Relaxed structures: I4/mmm In(101) on Pnma ZrPtGe(001)

8 cells of In(101) on 3 of ZrPtGe(001), with [010] along [100]; the film is strained by +3.5% and +0.9% in the plane and −3.6% along its normal. The learned potential PET-MAD placed the film on the substrate, for up to three pairs of terminations. DFT then relaxed up to 6 Å on each side of the interface, with the rest of the substrate held and the rest of the film rigid, and the same atoms of each slab alone.

The interface (Ge18In40Pt18Zr18), relaxed in r2SCAN+rVV10:
94
Lattice="0 6.6766 0 -11.9323 0 0 0 0 36" pbc="T T F"
Ge -10.94 1.614 6.564
Ge -6.962 1.614 6.564
Ge -2.985 1.614 6.564
Zr -8.955 3.359 7.216
Zr -4.978 3.359 7.216
Zr -1 3.359 7.216
Zr -8.952 0.261 8.005
Zr -4.975 0.261 8.005
Zr -0.997 0.261 8.005
Ge -10.941 5.024 8.298
Ge -6.964 5.024 8.298
Ge -2.986 5.024 8.298
Pt -10.938 2.379 9.08
Pt -6.96 2.379 9.08
Pt -2.983 2.379 9.08
Pt -8.949 4.326 9.936
Pt -4.972 4.326 9.936
Pt -0.994 4.326 9.936
Ge -8.949 1.68 10.405
Ge -4.972 1.68 10.405
Ge -0.994 1.68 10.405
Zr -10.939 6.441 10.81
Zr -6.962 6.441 10.81
Zr -2.984 6.441 10.81
Zr -10.938 3.157 11.896
Zr -6.96 3.157 11.896
Zr -2.983 3.157 11.896
Ge -4.97 5.048 12.368
Ge -8.96 5.053 12.363
Ge -0.985 5.052 12.365
Pt -8.951 0.935 12.802
Pt -0.993 0.934 12.804
Pt -4.969 0.957 12.806
Pt -6.959 5.73 13.768
Pt -2.982 5.727 13.777
Pt -10.94 5.683 13.853
Ge -10.937 1.583 14.164
Ge -6.977 1.622 14.195
Ge -2.962 1.622 14.203
Zr -8.986 3.502 14.665
Zr -4.962 3.503 14.69
Zr -0.952 3.5 14.668
Zr -4.974 0.231 15.697
Zr -8.987 0.23 15.818
Zr -0.952 0.226 15.82
Ge -6.973 4.902 16.115
Ge -2.963 4.929 16.142
Ge -10.918 4.991 16.371
Pt -10.913 2.296 16.524
Pt -6.863 2.279 16.605
Pt -3.081 2.28 16.617
Pt -8.861 4.223 17.498
Pt -1.046 4.207 17.458
Pt -4.97 4.655 17.571
In -6.711 0.133 18.384
In -3.422 0.231 18.459
In -9.37 1.863 18.737
In -0.579 1.875 18.698
In -6.725 3.431 19.206
In -3.163 3.521 19.196
In -0.641 5.748 19.572
In -9.469 5.626 19.659
In -5.09 1.12 21.032
In -11.079 1.213 21.526
In -2.066 2.638 21.803
In -8.282 2.733 21.758
In -5.074 4.232 21.768
In -7.561 6.122 21.783
In -2.554 6.137 21.797
In -11.211 4.422 21.926
In -7.291 1.031 24.332
In -1.325 1.031 24.332
In -10.274 2.7 24.332
In -4.308 2.7 24.332
In -7.291 4.37 24.332
In -1.325 4.37 24.332
In -10.274 6.039 24.332
In -4.308 6.039 24.332
In -9.249 1.021 26.871
In -3.282 1.021 26.871
In -6.265 2.69 26.871
In -0.299 2.69 26.871
In -9.249 4.359 26.871
In -3.282 4.359 26.871
In -6.265 6.028 26.871
In -0.299 6.028 26.871
In -11.203 1.024 29.512
In -5.237 1.024 29.512
In -8.22 2.693 29.512
In -2.254 2.693 29.512
In -11.203 4.362 29.512
In -5.237 4.362 29.512
In -8.22 6.031 29.512
In -2.254 6.031 29.512

The strained slab of I4/mmm In(101) alone (In40), relaxed in r2SCAN+rVV10:
40
Lattice="0 6.6766 0 -11.9323 0 0 0 0 24" pbc="T T F"
In -9.286 1.13 6.826
In -3.319 1.13 6.826
In -6.303 2.8 6.826
In -0.336 2.8 6.826
In -9.286 4.469 6.826
In -3.319 4.469 6.826
In -6.303 6.138 6.826
In -0.336 6.138 6.826
In -11.245 1.123 9.466
In -5.279 1.123 9.466
In -8.262 2.792 9.466
In -2.296 2.792 9.466
In -11.245 4.461 9.466
In -5.279 4.461 9.466
In -8.262 6.13 9.466
In -2.296 6.13 9.466
In -7.24 1.127 11.994
In -1.274 1.127 11.994
In -10.223 2.796 11.994
In -4.257 2.796 11.994
In -7.24 4.466 11.994
In -1.274 4.466 11.994
In -10.223 6.135 11.994
In -4.257 6.135 11.994
In -9.198 1.117 14.532
In -3.232 1.117 14.532
In -6.215 2.786 14.532
In -0.249 2.786 14.532
In -9.198 4.455 14.532
In -3.232 4.455 14.532
In -6.215 6.124 14.532
In -0.249 6.124 14.532
In -11.153 1.12 17.174
In -5.186 1.12 17.174
In -8.17 2.789 17.174
In -2.203 2.789 17.174
In -11.153 4.458 17.174
In -5.186 4.458 17.174
In -8.17 6.127 17.174
In -2.203 6.127 17.174

The interface (Ge18In40Pt18Zr18), relaxed in r2SCAN+rVV10:
94
Lattice="0 6.6766 0 -11.9323 0 0 0 0 35.84" pbc="T T F"
Ge -10.943 1.685 6.675
Ge -6.966 1.685 6.675
Ge -2.988 1.685 6.675
Pt -10.938 5.768 6.672
Pt -6.961 5.768 6.672
Pt -2.983 5.768 6.672
Zr -8.954 3.506 7.335
Zr -4.977 3.506 7.335
Zr -0.999 3.506 7.335
Zr -8.954 0.283 8.228
Zr -4.976 0.283 8.228
Zr -0.999 0.283 8.228
Ge -10.94 4.923 8.93
Ge -6.963 4.923 8.93
Ge -2.985 4.923 8.93
Pt -10.938 2.354 9.259
Pt -6.961 2.354 9.259
Pt -2.983 2.354 9.259
Pt -8.949 4.282 10.264
Pt -4.971 4.282 10.264
Pt -0.994 4.282 10.264
Ge -8.95 1.703 10.685
Ge -4.972 1.703 10.685
Ge -0.995 1.703 10.685
Zr -10.939 6.505 11.167
Zr -6.962 6.505 11.167
Zr -2.984 6.505 11.167
Zr -10.934 3.137 12.215
Zr -6.961 3.128 12.249
Zr -2.986 3.138 12.215
Ge -0.994 5.055 12.629
Ge -8.948 5.024 12.684
Ge -4.977 5.029 12.679
Pt -8.937 0.964 13.13
Pt -4.981 0.969 13.126
Pt -0.998 0.976 13.129
Pt -10.94 5.693 14.078
Pt -6.963 5.716 14.061
Pt -2.982 5.704 14.065
Ge -10.936 1.58 14.539
Ge -6.97 1.602 14.602
Ge -2.974 1.603 14.559
Zr -0.98 3.552 14.924
Zr -4.949 3.509 15.025
Zr -8.99 3.512 15.053
Zr -0.989 0.05 16.006
Zr -4.939 0.125 16.003
Zr -8.974 0.118 16.074
Ge -3.012 4.826 16.477
Ge -10.896 4.862 16.535
Ge -6.956 4.891 16.462
Pt -11.361 2.308 16.91
Pt -2.49 2.251 16.986
Pt -6.944 2.393 17.007
In -6.643 0.137 18.543
In -9.277 2.138 18.54
In -4.613 2.902 18.454
In -0.977 4.255 18.477
In -3.386 6.657 18.628
In -0.608 1.155 19.047
In -9.861 5.863 19.035
In -7.225 4 19.404
In -3.255 4.658 21.02
In -0.431 3.121 21.436
In -9.096 1.17 21.528
In -3.091 1.224 21.483
In -0.121 6.24 21.542
In -6.228 6.287 21.508
In -5.831 2.788 21.641
In -9.3 4.293 21.589
In -10.997 1.137 24.069
In -5.031 1.137 24.069
In -8.014 2.806 24.069
In -2.048 2.806 24.069
In -10.997 4.475 24.069
In -5.031 4.475 24.069
In -8.014 6.144 24.069
In -2.048 6.144 24.069
In -6.989 1.126 26.607
In -1.023 1.126 26.607
In -9.972 2.795 26.607
In -4.006 2.795 26.607
In -6.989 4.464 26.607
In -1.023 4.464 26.607
In -9.972 6.134 26.607
In -4.006 6.134 26.607
In -8.944 1.129 29.248
In -2.977 1.129 29.248
In -11.927 2.798 29.248
In -5.96 2.798 29.248
In -8.944 4.467 29.248
In -2.977 4.467 29.248
In -11.927 6.137 29.248
In -5.96 6.137 29.248

The interface (Ge18In40Pt18Zr18), relaxed in r2SCAN+rVV10:
94
Lattice="0 6.6766 0 -11.9323 0 0 0 0 36" pbc="T T F"
Pt -8.949 0.665 6.547
Pt -4.971 0.665 6.547
Pt -0.994 0.665 6.547
Ge -10.938 1.848 7.152
Ge -6.961 1.848 7.152
Ge -2.983 1.848 7.152
Pt -10.937 5.584 7.349
Pt -6.96 5.584 7.349
Pt -2.982 5.584 7.349
Zr -8.948 3.595 7.933
Zr -4.971 3.595 7.933
Zr -0.993 3.595 7.933
Zr -8.951 0.109 9.086
Zr -4.974 0.109 9.086
Zr -0.996 0.109 9.086
Ge -10.938 4.817 9.656
Ge -6.96 4.817 9.656
Ge -2.983 4.817 9.656
Pt -10.934 2.219 9.791
Pt -6.957 2.219 9.791
Pt -2.979 2.219 9.791
Pt -8.947 4.268 10.988
Pt -4.97 4.268 10.988
Pt -0.992 4.268 10.988
Ge -8.948 1.726 11.375
Ge -4.97 1.726 11.375
Ge -0.993 1.726 11.375
Zr -10.936 6.492 11.882
Zr -6.959 6.491 11.875
Zr -2.98 6.492 11.873
Zr -10.931 3.102 12.918
Zr -6.96 3.08 12.939
Zr -2.978 3.087 12.928
Ge -8.947 5.002 13.375
Ge -4.974 5.012 13.361
Ge -0.982 5.002 13.379
Pt -8.923 0.953 13.824
Pt -4.968 0.965 13.812
Pt -1.008 0.959 13.818
Pt -6.962 5.674 14.739
Pt -2.974 5.667 14.72
Pt -10.929 5.675 14.774
Ge -10.93 1.556 15.284
Ge -6.966 1.588 15.391
Ge -2.972 1.603 15.377
Zr -8.964 3.509 15.71
Zr -4.974 3.498 15.654
Zr -0.961 3.508 15.726
Zr -4.952 0.095 16.614
Zr -8.905 0.084 16.732
Zr -1.036 0.108 16.704
Ge -6.928 4.769 17.146
Ge -3.006 4.779 17.123
Ge -10.969 4.913 17.205
In -10.909 2.207 18.065
In -1.886 2.611 18.647
In -4.937 2.708 18.615
In -8.029 2.367 18.679
In -3.229 6.658 19.198
In -6.459 6.606 19.298
In -9.172 5.028 19.531
In -0.142 6.471 19.656
In -5.138 4.234 21.206
In -1.916 2.456 21.678
In -11.187 4.34 21.722
In -10.692 1.269 21.822
In -7.96 2.929 21.77
In -2.431 5.541 21.794
In -4.859 1.199 21.863
In -7.846 6.317 21.943
In -6.812 1.313 24.339
In -0.846 1.313 24.339
In -9.795 2.982 24.339
In -3.829 2.982 24.339
In -6.812 4.651 24.339
In -0.846 4.651 24.339
In -9.795 6.32 24.339
In -3.829 6.32 24.339
In -8.77 1.302 26.877
In -2.804 1.302 26.877
In -11.753 2.971 26.877
In -5.787 2.971 26.877
In -8.77 4.641 26.877
In -2.804 4.641 26.877
In -11.753 6.31 26.877
In -5.787 6.31 26.877
In -10.725 1.305 29.518
In -4.758 1.305 29.518
In -7.742 2.974 29.518
In -1.775 2.974 29.518
In -10.725 4.644 29.518
In -4.758 4.644 29.518
In -7.742 6.313 29.518
In -1.775 6.313 29.518
